Relaxed point defects in Ga2SSe (R3m)

Each is one defect in a periodic cell, named by the atoms that it adds and removes. Nearby atoms may have rearranged, and its site needn't be the most stable one. Unless it was free, the lattice is the bulk crystal's, which may come from another functional.

Ga in place of one Se atom (Ga25S12Se11, charge +2, atomic moments summing to 0.7 μB), relaxed in r2SCAN+rVV10:
48
Lattice="-7.3375 2.1182 -7.8849 -1.8344 -7.4136 -7.8849 -9.1719 1.0591 7.8849" pbc="T T T"
Ga -9.121 -5.267 -13.202
S -11.016 -4.231 -12.298
S -7.329 -4.226 -12.121
Se -5.489 -3.185 -9.152
Se -9.202 -3.142 -9.158
Se -13.04 -3.204 -9.096
Se -3.484 -6.366 -9.035
Se -7.276 0.107 -9.035
Ga -11.072 -4.224 -8.018
Ga -7.358 -4.246 -8.016
Ga -3.688 -4.233 -7.893
Ga -5.509 -1.099 -7.897
Ga -9.165 -1.023 -7.934
Ga -14.935 -4.153 -7.808
Ga -18.064 -4.115 -7.774
Ga -11.058 -4.216 -5.587
Ga -7.311 -4.213 -5.585
Ga -3.699 -4.23 -5.453
Ga -12.846 -1.056 -5.499
Ga -5.512 -1.093 -5.459
Ga -9.169 -1.018 -5.483
Ga -14.724 -4.216 -5.349
S -7.373 -6.356 -4.555
S -12.829 -3.175 -4.453
S -9.191 -3.228 -4.523
S -5.545 -3.204 -4.415
S -1.866 -3.163 -4.414
S -14.669 0.021 -4.447
S -11.01 -0.006 -4.448
S -7.336 -0.016 -4.416
S -3.679 -0.016 -4.422
Ga -9.135 -5.397 -2.678
Se -5.469 1.017 -1.275
Se -9.191 1.061 -1.308
Se -10.982 -2.184 -1.19
Se -7.442 -2.24 -1.231
Se -3.681 -2.135 -1.247
Se -12.902 1.136 -1.172
Ga -5.529 -3.184 -0.056
Ga -10.988 0.03 -0.054
Ga -7.359 -0.035 -0.145
Ga -3.602 -0.014 -0.073
Ga -9.212 -3.291 0.103
Ga -7.353 -0.056 2.282
Ga -11.06 -0.021 2.395
Ga -3.609 -0.034 2.384
Ga -9.19 -3.218 2.566
S -9.149 1.073 3.345

Ga in place of one Se atom (Ga25S12Se11, charge -2, atomic moments summing to 0.6 μB), loosely relaxed in r2SCAN+rVV10:
48
Lattice="-7.3375 2.1182 -7.8849 -1.8344 -7.4136 -7.8849 -9.1719 1.0591 7.8849" pbc="T T T"
Ga -9.209 -5.301 -13.505
S -7.384 -4.256 -12.294
S -11.021 -4.224 -12.31
Se -3.707 -6.357 -9.138
Se -12.838 -3.185 -9.051
Se -9.184 -3.201 -9.082
Se -5.495 -3.163 -9.11
Se -7.37 -0.019 -9.114
Ga -14.958 -3.93 -7.951
Ga -11.025 -4.245 -7.889
Ga -7.323 -4.226 -7.92
Ga -9.162 -1.045 -7.923
Ga -3.692 -4.263 -5.505
Ga -14.728 -4.213 -5.517
Ga -11.035 -4.237 -5.463
Ga -7.339 -4.236 -5.486
Ga -5.536 -1.054 -5.502
Ga -12.834 -1.048 -5.477
Ga -9.17 -1.037 -5.497
S -7.326 -6.367 -4.476
S -9.181 -3.175 -4.457
S -5.513 -3.176 -4.458
S -1.863 -3.192 -4.487
S -3.696 -0.015 -4.467
S -12.849 -3.161 -4.435
S -14.668 -0.011 -4.428
S -10.994 0.011 -4.44
S -7.352 -0.013 -4.445
Ga -9.188 -5.353 -2.038
Se -10.956 -2.18 -1.179
Se -7.341 -2.122 -1.18
Se -3.664 -2.129 -1.244
Se -9.183 1.045 -1.197
Se -12.876 1.145 -1.185
Se -5.516 1.053 -1.186
Ga -10.736 -6.179 -0.212
Ga -9.055 -3.606 -0.09
Ga -12.832 -3.201 -0.059
Ga -14.696 0.036 -0.055
Ga -11.049 -0.015 -0.053
Ga -5.491 -3.165 -0.031
Ga -7.351 -0.026 -0.008
Ga -3.627 -0.011 -0.045
Ga -9.171 -3.225 2.342
Ga -11.051 -0.02 2.372
Ga -7.353 -0.028 2.418
Ga -3.622 -0.004 2.381
S -9.209 1.035 3.43

Ga in place of one S atom (Ga25S11Se12, charge +1), loosely relaxed in r2SCAN+rVV10:
48
Lattice="-7.3375 2.1182 -7.8849 -1.8344 -7.4136 -7.8849 -9.1719 1.0591 7.8849" pbc="T T T"
Ga -9.164 -5.309 -15.592
Ga -9.23 -5.414 -13.087
S -11.167 -4.234 -12.357
Ga -7.807 -4.046 -11.609
Se -12.851 -3.152 -9.164
Se -9.112 -3.207 -9.233
Se -5.49 -3.188 -9.178
Se -7.323 0.067 -9.101
Se -3.622 -6.383 -9.029
Ga -14.721 -4.203 -8.057
Ga -11.017 -4.259 -8.031
Ga -9.172 -1.032 -8.014
Ga -7.295 -4.227 -7.922
Ga -14.471 -4.29 -5.629
Ga -10.959 -4.245 -5.57
Ga -9.22 -1.128 -5.566
Ga -7.327 -4.207 -5.483
Ga -3.702 -4.232 -5.482
Ga -5.542 -1.081 -5.503
Ga -12.827 -1.01 -5.525
Ga -16.337 -1.055 -5.255
S -7.372 -6.303 -4.466
S -12.807 -3.165 -4.508
S -9.2 -3.203 -4.483
S -1.86 -3.148 -4.453
S -10.991 0.002 -4.515
S -3.719 0.067 -4.472
S -5.507 -3.162 -4.434
S -7.432 -0.199 -4.433
S -14.548 0.16 -4.426
Se -3.684 -2.111 -1.305
Se -9.21 1.041 -1.311
Se -5.514 1.11 -1.323
Se -9.261 -5.263 -1.155
Se -7.386 -2.134 -1.208
Se -12.853 1.052 -1.249
Se -10.967 -2.135 -1.146
Ga -5.503 -3.147 -0.071
Ga -14.693 -0.008 -0.063
Ga -7.359 0.029 -0.105
Ga -3.7 0.004 -0.095
Ga -12.843 -3.176 -0.026
Ga -11.017 0.014 -0.038
Ga -9.149 -3.183 0.136
Ga -3.765 0.016 2.343
Ga -7.331 0.078 2.337
Ga -10.997 0.018 2.391
S -9.179 1.094 3.395

Ga in place of one S atom (Ga25S11Se12, charge +3), relaxed in r2SCAN+rVV10:
48
Lattice="-7.3375 2.1182 -7.8849 -1.8344 -7.4136 -7.8849 -9.1719 1.0591 7.8849" pbc="T T T"
Ga -9.421 -5.435 -13.542
S -11.012 -4.24 -12.365
Ga -7.302 -4.229 -10.98
Se -3.684 -6.351 -9.164
Se -7.35 0.005 -9.178
Se -12.833 -3.17 -9.137
Se -9.123 -3.212 -9.093
Se -5.557 -3.2 -9.077
Ga -14.72 -4.212 -8.058
Ga -11.037 -4.266 -7.939
Ga -9.174 -1.013 -7.947
Ga -7.342 -4.22 -7.734
Ga -14.573 -4.287 -5.597
Ga -10.972 -4.228 -5.489
Ga -3.69 -4.22 -5.499
Ga -9.226 -1.091 -5.491
Ga -5.522 -1.065 -5.492
Ga -12.861 -1.048 -5.526
Ga -7.336 -4.216 -5.327
S -12.871 -3.174 -4.495
S -1.824 -3.19 -4.478
S -14.696 0.011 -4.477
S -11.036 -0.004 -4.468
S -7.37 0.01 -4.467
S -3.703 0.041 -4.463
S -7.345 -6.36 -4.39
S -9.203 -3.157 -4.388
S -5.47 -3.148 -4.398
Se -9.171 -5.281 -1.384
Se -11.039 -2.1 -1.267
Se -7.328 -2.088 -1.272
Se -3.668 -2.107 -1.272
Se -12.865 1.046 -1.259
Se -9.21 1.052 -1.256
Se -5.512 1.135 -1.194
Ga -10.969 -6.323 -0.205
Ga -9.177 -3.193 -0.194
Ga -12.817 -3.205 -0.059
Ga -5.498 -3.155 -0.069
Ga -7.397 0.01 -0.051
Ga -3.644 -0.008 -0.054
Ga -14.708 0.052 -0.051
Ga -11.038 0.004 -0.044
Ga -9.164 -2.985 2.258
Ga -11.003 0.036 2.391
Ga -3.736 -0.009 2.4
Ga -7.327 0.051 2.399
S -9.175 1.077 3.424

Ga in place of one S atom (Ga25S11Se12, charge -1), loosely relaxed in r2SCAN+rVV10:
48
Lattice="-7.3375 2.1182 -7.8849 -1.8344 -7.4136 -7.8849 -9.1719 1.0591 7.8849" pbc="T T T"
Ga -9.271 -5.337 -13.142
S -11.191 -4.215 -12.335
Ga -7.339 -4.22 -12.329
Se -9.173 -3.176 -9.216
Se -5.49 -3.161 -9.172
Se -3.649 -6.371 -9.088
Se -12.897 -3.185 -9.098
Se -7.342 0.044 -9.113
Ga -11.014 -4.229 -7.995
Ga -7.338 -4.216 -7.989
Ga -9.177 -1.06 -7.979
Ga -14.646 -4.268 -7.74
Ga -7.381 2.096 -7.733
Ga -10.968 -4.233 -5.564
Ga -7.332 -4.214 -5.552
Ga -3.685 -4.227 -5.493
Ga -9.201 -1.105 -5.545
Ga -12.854 -1.046 -5.478
Ga -5.517 -1.05 -5.497
Ga -14.596 -4.269 -5.269
S -7.381 -6.291 -4.496
S -9.156 -3.211 -4.505
S -5.531 -3.176 -4.492
S -11.003 0.026 -4.518
S -12.678 -3.156 -4.443
S -1.939 -3.075 -4.423
S -7.42 -0.142 -4.443
S -3.65 -0.11 -4.424
S -14.591 0.164 -4.435
Se -9.198 1.058 -1.297
Se -5.523 1.089 -1.333
Se -10.981 -2.138 -1.225
Se -7.383 -2.147 -1.203
Se -3.71 -2.134 -1.247
Se -12.851 1.096 -1.242
Se -9.18 -5.291 -1.005
Ga -12.832 -3.17 -0.054
Ga -14.678 0.025 -0.061
Ga -11.027 0.001 -0.078
Ga -7.35 0.017 -0.107
Ga -3.705 0.013 -0.098
Ga -5.534 -3.185 -0.023
Ga -9.188 -3.128 0.164
Ga -11.032 0.007 2.348
Ga -3.753 0.034 2.336
Ga -7.335 0.065 2.327
Ga -9.173 -3.061 2.641
S -9.184 1.075 3.36

Ga in place of one S atom (Ga25S11Se12, charge -3), loosely relaxed in r2SCAN+rVV10:
48
Lattice="-7.3375 2.1182 -7.8849 -1.8344 -7.4136 -7.8849 -9.1719 1.0591 7.8849" pbc="T T T"
Ga -8.932 -5.135 -13.163
S -11.093 -4.205 -12.352
Ga -7.315 -4.19 -11.573
Se -3.664 -6.345 -9.159
Se -9.206 -3.179 -9.152
Se -12.881 -3.143 -9.174
Se -5.502 -3.157 -9.142
Se -7.342 0.013 -9.127
Ga -11.079 -4.216 -7.966
Ga -7.346 -4.232 -7.988
Ga -9.175 -1.045 -7.951
Ga -14.62 -4.26 -7.756
Ga -7.387 2.114 -7.753
Ga -7.346 -4.227 -5.559
Ga -11.064 -4.233 -5.546
Ga -3.674 -4.243 -5.502
Ga -9.156 -1.059 -5.528
Ga -12.846 -1.036 -5.51
Ga -5.516 -1.033 -5.492
Ga -14.903 -4.1 -5.281
Ga -16.523 -1.296 -5.313
S -7.372 -6.321 -4.538
S -9.183 -3.214 -4.54
S -5.543 -3.185 -4.522
S -12.759 -3.121 -4.481
S -1.904 -3.129 -4.497
S -7.374 -0.076 -4.477
S -3.669 -0.077 -4.468
S -10.992 0.032 -4.524
S -14.628 0.084 -4.508
Se -11.011 -2.135 -1.268
Se -7.36 -2.132 -1.267
Se -3.677 -2.115 -1.258
Se -5.511 1.048 -1.28
Se -12.864 1.075 -1.277
Se -9.205 1.062 -1.278
Se -9.175 -5.303 -1.093
Ga -12.836 -3.175 -0.054
Ga -5.524 -3.166 -0.061
Ga -11.051 -0.011 -0.091
Ga -7.359 -0.009 -0.092
Ga -3.648 0.012 -0.076
Ga -14.671 0.035 -0.042
Ga -9.185 -3.134 0.114
Ga -11.069 -0.016 2.338
Ga -7.365 0.005 2.332
Ga -3.655 0.045 2.35
S -9.21 1.055 3.355

Ga in place of one S atom (Ga25S11Se12, charge +2, atomic moments summing to 0.6 μB), relaxed in r2SCAN+rVV10:
48
Lattice="-7.3375 2.1182 -7.8849 -1.8344 -7.4136 -7.8849 -9.1719 1.0591 7.8849" pbc="T T T"
Ga -9.239 -5.345 -13.547
S -10.947 -4.25 -12.362
Ga -7.303 -4.196 -10.957
Se -3.687 -6.341 -9.173
Se -12.821 -3.158 -9.182
Se -7.348 -0.014 -9.179
Se -9.154 -3.201 -9.029
Se -5.54 -3.186 -9.018
Ga -14.698 -4.216 -8.092
Ga -11.071 -4.255 -7.91
Ga -9.172 -1.002 -7.921
Ga -7.346 -4.229 -7.728
Ga -14.729 -4.219 -5.64
Ga -11.036 -4.227 -5.466
Ga -3.672 -4.238 -5.481
Ga -12.868 -1.058 -5.532
Ga -9.2 -1.059 -5.475
Ga -5.521 -1.049 -5.474
Ga -7.349 -4.227 -5.325
S -12.945 -3.175 -4.508
S -1.802 -3.212 -4.489
S -14.721 -0.028 -4.502
S -11.039 -0.01 -4.466
S -7.347 0.054 -4.472
S -3.708 0.071 -4.485
S -7.339 -6.381 -4.404
S -9.22 -3.154 -4.401
S -5.473 -3.155 -4.409
Se -9.166 -5.286 -1.429
Se -11.052 -2.103 -1.282
Se -7.319 -2.084 -1.291
Se -3.655 -2.098 -1.271
Se -12.866 1.028 -1.279
Se -9.205 1.063 -1.242
Se -5.511 1.107 -1.154
Ga -10.966 -6.325 -0.225
Ga -9.178 -3.195 -0.229
Ga -5.493 -3.158 -0.083
Ga -11.038 -0.001 -0.05
Ga -12.808 -3.206 -0.032
Ga -7.4 -0.002 -0.034
Ga -3.625 -0.009 -0.034
Ga -14.7 0.065 -0.025
Ga -9.176 -3.102 2.22
Ga -11.018 0.025 2.387
Ga -7.351 0.021 2.41
Ga -3.678 -0.009 2.415
S -9.194 1.067 3.435

Ga in place of one S atom (Ga25S11Se12, charge -2, atomic moments summing to 0.5 μB), loosely relaxed in r2SCAN+rVV10:
48
Lattice="-7.3375 2.1182 -7.8849 -1.8344 -7.4136 -7.8849 -9.1719 1.0591 7.8849" pbc="T T T"
Ga -9.103 -5.241 -13.108
S -11.151 -4.204 -12.35
Ga -7.315 -4.204 -11.87
Se -9.192 -3.173 -9.208
Se -5.502 -3.163 -9.192
Se -3.645 -6.369 -9.104
Se -12.901 -3.169 -9.123
Se -7.349 0.04 -9.105
Ga -11.038 -4.224 -7.993
Ga -7.345 -4.225 -8.014
Ga -9.188 -1.054 -7.973
Ga -14.644 -4.262 -7.728
Ga -7.371 2.109 -7.707
Ga -11.005 -4.233 -5.568
Ga -7.335 -4.211 -5.577
Ga -3.69 -4.229 -5.506
Ga -9.174 -1.082 -5.545
Ga -5.516 -1.053 -5.506
Ga -12.848 -1.042 -5.495
Ga -14.743 -4.194 -5.25
Ga -16.516 -1.108 -5.242
S -7.376 -6.294 -4.531
S -9.164 -3.211 -4.534
S -5.542 -3.182 -4.505
S -12.706 -3.143 -4.469
S -1.93 -3.098 -4.465
S -7.391 -0.12 -4.459
S -3.662 -0.101 -4.451
S -10.993 0.027 -4.526
S -14.6 0.139 -4.477
Se -3.707 -2.125 -1.262
Se -9.196 1.063 -1.309
Se -5.518 1.062 -1.331
Se -10.989 -2.141 -1.236
Se -7.382 -2.15 -1.227
Se -12.851 1.091 -1.25
Se -9.179 -5.293 -1.033
Ga -12.845 -3.17 -0.063
Ga -14.676 0.019 -0.064
Ga -11.023 -0.001 -0.09
Ga -7.355 0.003 -0.113
Ga -3.686 0.01 -0.092
Ga -5.534 -3.177 -0.039
Ga -9.188 -3.138 0.167
Ga -11.048 -0.001 2.335
Ga -7.346 0.045 2.316
Ga -3.71 0.038 2.337
S -9.196 1.066 3.348

Se in place of one Ga atom (Ga23S12Se13, charge +1), loosely relaxed in r2SCAN+rVV10:
48
Lattice="-7.3375 2.1182 -7.8849 -1.8344 -7.4136 -7.8849 -9.1719 1.0591 7.8849" pbc="T T T"
Ga -9.132 -5.263 -13.371
S -10.991 -4.236 -12.445
S -7.319 -4.229 -12.395
Se -5.52 -3.206 -9.192
Se -7.206 -0.359 -9.176
Se -3.893 -6.065 -9.133
Se -12.865 -3.184 -9.138
Se -9.216 -3.243 -9.142
Ga -9.174 -1.124 -7.966
Ga -14.618 -4.299 -7.882
Ga -11.031 -4.269 -7.92
Ga -7.34 -4.234 -7.945
Ga -14.625 -4.256 -5.466
Ga -11.006 -4.243 -5.486
Ga -7.324 -4.22 -5.504
Ga -9.2 -1.08 -5.542
Ga -12.82 -1.05 -5.525
Ga -3.671 -4.158 -5.428
Ga -5.448 -1.094 -5.449
S -7.335 0.024 -4.572
S -7.337 -6.338 -4.462
S -12.826 -3.155 -4.458
S -9.166 -3.175 -4.469
S -14.645 0.003 -4.459
S -10.991 0.006 -4.476
S -5.52 -3.178 -4.376
S -1.82 -3.149 -4.398
S -3.653 0.003 -4.408
Se -3.623 -2.089 -1.272
Se -9.154 -5.28 -1.174
Se -11.021 -2.105 -1.228
Se -7.357 -2.138 -1.24
Se -12.835 1.031 -1.227
Se -9.19 1.042 -1.248
Se -5.578 1.048 -1.242
Ga -5.476 -3.163 -0.076
Ga -3.73 0.025 -0.06
Ga -9.2 -3.094 0.014
Ga -12.868 -3.033 0.045
Ga -14.582 -0.103 0.023
Ga -10.992 0.008 -0.016
Ga -7.379 -0.005 -0.022
Ga -9.166 -3.125 2.43
Ga -10.984 0.02 2.428
Ga -7.346 0.011 2.411
Ga -3.705 -0.011 2.361
S -9.16 1.073 3.48
Se -9.252 1.013 7.659

Se in place of one Ga atom (Ga23S12Se13, charge -1), relaxed in r2SCAN+rVV10:
48
Lattice="-7.3375 2.1182 -7.8849 -1.8344 -7.4136 -7.8849 -9.1719 1.0591 7.8849" pbc="T T T"
S -11.322 -3.909 -12.365
Se -9.169 -3.19 -9.196
Se -5.466 -3.181 -9.232
Se -12.866 -3.164 -9.106
Se -7.338 -0.01 -9.063
Se -3.659 -6.365 -9.035
Ga -10.993 -4.245 -7.981
Ga -7.306 -4.216 -7.997
Ga -9.199 -1.107 -7.939
Ga -14.629 -4.252 -7.82
Ga -7.436 2.036 -7.762
Ga -3.668 -4.099 -5.568
Ga -5.356 -1.12 -5.609
Ga -10.979 -4.265 -5.549
Ga -7.304 -4.209 -5.546
Ga -9.175 -1.139 -5.525
Ga -12.798 -1.03 -5.457
Ga -14.652 -4.158 -5.401
Se -7.981 1.719 -5.398
S -7.422 -6.299 -4.495
S -9.173 -3.268 -4.496
S -12.719 -3.162 -4.466
S -5.486 -3.139 -4.489
S -1.82 -3.138 -4.475
S -7.212 -0.401 -4.549
S -10.957 0.026 -4.47
S -3.625 -0.007 -4.484
S -14.604 0.099 -4.458
S -16.266 -3.042 -4.322
Se -10.943 -2.123 -1.273
Se -12.797 1.109 -1.283
Se -9.161 1.061 -1.322
Se -5.505 1.059 -1.299
Se -7.341 -2.15 -1.217
Se -3.673 -2.114 -1.238
Se -9.24 -5.344 -0.988
Ga -12.812 -3.105 -0.089
Ga -14.59 -0.029 -0.126
Ga -10.981 0.007 -0.089
Ga -7.34 0.015 -0.089
Ga -5.492 -3.172 -0.008
Ga -3.717 0.004 -0.032
Ga -9.164 -3.141 0.071
Ga -7.351 0.041 2.343
Ga -10.985 0.007 2.354
Ga -3.72 0.055 2.384
Ga -9.096 -3.201 2.493
S -9.18 1.058 3.394

Se in place of one Ga atom (Ga23S12Se13, charge -3), loosely relaxed in r2SCAN+rVV10:
48
Lattice="-7.3375 2.1182 -7.8849 -1.8344 -7.4136 -7.8849 -9.1719 1.0591 7.8849" pbc="T T T"
S -11.235 -4.106 -12.002
S -7.06 -4.054 -11.975
Se -7.34 -0.196 -9.477
Se -3.791 -6.282 -9.389
Se -9.175 -3.172 -9.08
Se -12.863 -3.164 -9.047
Se -5.441 -3.159 -8.978
Ga -11.01 -4.252 -7.932
Ga -7.329 -4.238 -7.908
Ga -12.801 -1.053 -7.859
Ga -9.037 -0.987 -7.886
Ga -3.645 -4.36 -7.844
Ga -14.771 -4.154 -7.846
Ga -5.654 -0.971 -7.85
Se -7.331 1.841 -6.367
Ga -10.995 -4.246 -5.521
Ga -7.33 -4.231 -5.483
Ga -12.775 -1.029 -5.464
Ga -3.696 -4.42 -5.412
Ga -14.813 -4.11 -5.404
Ga -16.5 -1.212 -5.398
Ga -8.982 -0.938 -5.436
Ga -5.732 -0.928 -5.427
S -5.484 -3.162 -4.556
S -7.374 -6.36 -4.516
S -12.772 -3.161 -4.499
S -9.198 -3.213 -4.525
S -1.861 -3.202 -4.527
S -10.939 0.045 -4.504
S -3.734 0.027 -4.545
S -14.639 0.057 -4.536
S -7.366 -0.366 -4.006
Se -9.038 -5.2 -1.487
Se -9.21 1.043 -1.262
Se -3.623 -2.1 -1.15
Se -5.488 1.043 -1.209
Se -11.003 -2.151 -1.144
Se -7.339 -2.156 -1.123
Se -12.896 1.091 -1.113
Ga -7.352 0.018 -0.058
Ga -9.183 -3.283 0.044
Ga -11.021 0.003 -0.012
Ga -3.563 0.057 0.007
Ga -11.064 -0.011 2.394
Ga -7.34 0.03 2.35
Ga -3.504 0.109 2.458
S -9.205 1.041 3.394
Ga -9.162 1.019 7.191

Se in place of one Ga atom (Ga23S12Se13, charge -5), relaxed in r2SCAN+rVV10:
48
Lattice="-7.3375 2.1182 -7.8849 -1.8344 -7.4136 -7.8849 -9.1719 1.0591 7.8849" pbc="T T T"
S -11.521 -3.844 -11.991
Ga -9.347 -5.4 -11.706
Se -3.786 -6.279 -9.53
Se -7.33 -0.116 -9.523
Se -9.219 -3.196 -9.218
Se -12.916 -3.154 -9.071
Se -5.432 -3.136 -9.022
Ga -9.01 -0.994 -8.111
Ga -11.03 -4.257 -8.014
Ga -7.352 -4.249 -8.036
Ga -14.793 -4.189 -7.893
Se -8.028 1.768 -6.374
Ga -8.849 -0.576 -5.732
Ga -3.642 -4.389 -5.612
Ga -10.918 -4.254 -5.592
Ga -7.384 -4.261 -5.602
Ga -5.608 -0.971 -5.622
Ga -14.622 -4.17 -5.481
Ga -12.699 -0.979 -5.54
S -5.449 -3.144 -4.808
S -7.383 -6.324 -4.61
S -9.176 -3.214 -4.63
S -1.843 -3.211 -4.563
S -12.693 -3.121 -4.556
S -3.689 -0.015 -4.561
S -14.556 0.097 -4.57
S -10.852 0.105 -4.629
S -16.2 -3.021 -4.317
S -7.242 -0.634 -4.122
Se -5.575 1.044 -1.389
Se -3.661 -2.1 -1.279
Se -9.259 1.01 -1.314
Se -10.973 -2.161 -1.236
Se -7.353 -2.196 -1.188
Se -12.842 1.09 -1.233
Se -9.377 -5.423 -1.026
Ga -12.788 -3.419 -0.153
Ga -3.576 0.139 -0.237
Ga -14.853 0.171 -0.161
Ga -11.06 -0.049 -0.064
Ga -7.363 -0.003 -0.141
Ga -9.187 -3.317 -0.007
Ga -5.447 -3.146 -0.048
Ga -3.122 0.067 2.149
Ga -11.04 -0.032 2.344
Ga -7.3 0.088 2.285
Ga -9.081 -3.201 2.404
S -9.204 1.032 3.312

Se in place of one Ga atom (Ga23S12Se13, charge -2, atomic moments summing to 0.6 μB), relaxed in r2SCAN+rVV10:
48
Lattice="-7.3375 2.1182 -7.8849 -1.8344 -7.4136 -7.8849 -9.1719 1.0591 7.8849" pbc="T T T"
S -11.162 -4.117 -12.176
S -7.104 -4.106 -12.086
Se -3.806 -6.25 -9.371
Se -7.334 -0.103 -9.324
Se -12.854 -3.177 -9.092
Se -9.169 -3.179 -9.115
Se -5.474 -3.118 -9.031
Ga -11 -4.249 -7.942
Ga -7.33 -4.24 -7.929
Ga -12.812 -1.063 -7.884
Ga -9.091 -1.037 -7.885
Ga -14.702 -4.194 -7.841
Ga -5.577 -0.983 -7.844
Se -7.74 1.809 -6.148
Ga -10.982 -4.251 -5.521
Ga -3.668 -4.322 -5.484
Ga -7.327 -4.236 -5.495
Ga -12.767 -1.034 -5.472
Ga -14.73 -4.133 -5.394
Ga -16.463 -1.166 -5.39
Ga -9.004 -0.991 -5.444
Ga -5.626 -1.009 -5.405
S -7.362 -6.344 -4.488
S -12.751 -3.155 -4.477
S -9.184 -3.24 -4.5
S -5.463 -3.193 -4.523
S -1.84 -3.192 -4.501
S -10.929 0.044 -4.507
S -3.681 0.007 -4.505
S -14.61 0.056 -4.501
S -7.317 -0.395 -4.074
Se -9.11 -5.248 -1.319
Se -9.196 1.046 -1.265
Se -5.515 1.06 -1.264
Se -7.341 -2.152 -1.152
Se -10.98 -2.128 -1.197
Se -3.634 -2.102 -1.169
Se -12.861 1.083 -1.152
Ga -7.34 0.02 -0.06
Ga -12.826 -3.214 -0.028
Ga -11.003 0.001 -0.021
Ga -3.624 0.067 -0.043
Ga -9.178 -3.22 0.057
Ga -11.024 -0.012 2.395
Ga -7.32 0.023 2.362
Ga -3.58 0.078 2.395
S -9.177 1.044 3.399
Ga -9.267 1.076 7.374

Se in place of one Ga atom (Ga23S12Se13, charge -4, atomic moments summing to 0.6 μB), relaxed in r2SCAN+rVV10:
48
Lattice="-7.3375 2.1182 -7.8849 -1.8344 -7.4136 -7.8849 -9.1719 1.0591 7.8849" pbc="T T T"
Ga -9.285 -5.362 -12.184
S -7.121 -4.123 -12.198
S -11.334 -3.936 -11.991
Se -3.793 -6.261 -9.534
Se -7.322 -0.143 -9.533
Se -9.224 -3.235 -9.209
Se -12.908 -3.163 -9.08
Se -5.454 -3.144 -9.009
Ga -9.001 -1.025 -8.138
Ga -11.037 -4.242 -7.97
Ga -7.359 -4.248 -8.003
Ga -14.797 -4.183 -7.904
Se -8.048 1.731 -6.586
Ga -8.89 -0.683 -5.736
Ga -7.386 -4.262 -5.573
Ga -3.649 -4.348 -5.587
Ga -5.588 -0.991 -5.592
Ga -14.633 -4.188 -5.482
Ga -10.931 -4.222 -5.547
Ga -12.725 -0.991 -5.546
S -5.47 -3.157 -4.713
S -7.333 -6.332 -4.573
S -9.159 -3.181 -4.583
S -10.854 0.097 -4.649
S -1.844 -3.186 -4.542
S -12.733 -3.112 -4.52
S -3.676 -0.017 -4.542
S -14.57 0.062 -4.533
S -7.244 -0.439 -4.116
Se -5.589 1.052 -1.352
Se -3.655 -2.102 -1.266
Se -9.234 1.028 -1.265
Se -10.985 -2.153 -1.215
Se -7.357 -2.181 -1.189
Se -12.85 1.082 -1.212
Se -9.36 -5.409 -1.06
Ga -3.571 0.147 -0.255
Ga -12.806 -3.407 -0.137
Ga -5.459 -3.154 -0.057
Ga -11.054 -0.038 -0.057
Ga -7.354 -0.01 -0.094
Ga -14.86 0.153 -0.142
Ga -9.188 -3.317 -0.017
Ga -3.211 0.074 2.151
Ga -7.275 0.064 2.331
Ga -9.108 -3.184 2.403
Ga -11.004 -0.005 2.353
S -9.169 1.053 3.347

S in place of one Ga atom (Ga23S13Se12, charge +1), loosely relaxed in r2SCAN+rVV10:
48
Lattice="-7.3375 2.1182 -7.8849 -1.8344 -7.4136 -7.8849 -9.1719 1.0591 7.8849" pbc="T T T"
S -9.23 -5.274 -15.658
Ga -9.102 -5.2 -13.242
S -10.995 -4.215 -12.402
S -7.285 -4.195 -12.316
Se -7.224 -0.331 -9.277
Se -9.223 -3.244 -9.152
Se -5.506 -3.241 -9.201
Se -3.796 -6.14 -9.096
Se -12.901 -3.2 -9.14
Ga -7.346 -4.249 -7.966
Ga -9.119 -1.096 -8.009
Ga -14.646 -4.316 -7.874
Ga -11.035 -4.267 -7.934
Ga -9.18 -1.058 -5.577
Ga -14.639 -4.243 -5.459
Ga -10.996 -4.239 -5.5
Ga -7.327 -4.229 -5.526
Ga -12.828 -1.053 -5.536
Ga -5.453 -1.078 -5.504
Ga -3.67 -4.157 -5.442
S -7.32 0.051 -4.579
S -7.335 -6.343 -4.471
S -12.824 -3.161 -4.471
S -9.157 -3.157 -4.495
S -14.648 0.009 -4.474
S -10.99 0.002 -4.499
S -5.522 -3.161 -4.418
S -1.822 -3.15 -4.411
S -3.657 0.006 -4.436
Se -7.373 -2.163 -1.253
Se -3.631 -2.104 -1.271
Se -9.18 1.046 -1.268
Se -5.549 1.032 -1.265
Se -11.017 -2.098 -1.228
Se -12.829 1.029 -1.238
Se -9.36 -5.392 -1.033
Ga -5.49 -3.178 -0.084
Ga -7.367 -0.013 -0.052
Ga -3.706 0.012 -0.064
Ga -12.852 -3.071 0.028
Ga -9.214 -3.109 0.016
Ga -14.647 -0.07 -0.047
Ga -10.981 0.02 -0.027
Ga -9.165 -3.127 2.433
Ga -10.974 0.026 2.419
Ga -7.338 0.014 2.385
Ga -3.691 -0.004 2.362
S -9.149 1.076 3.459
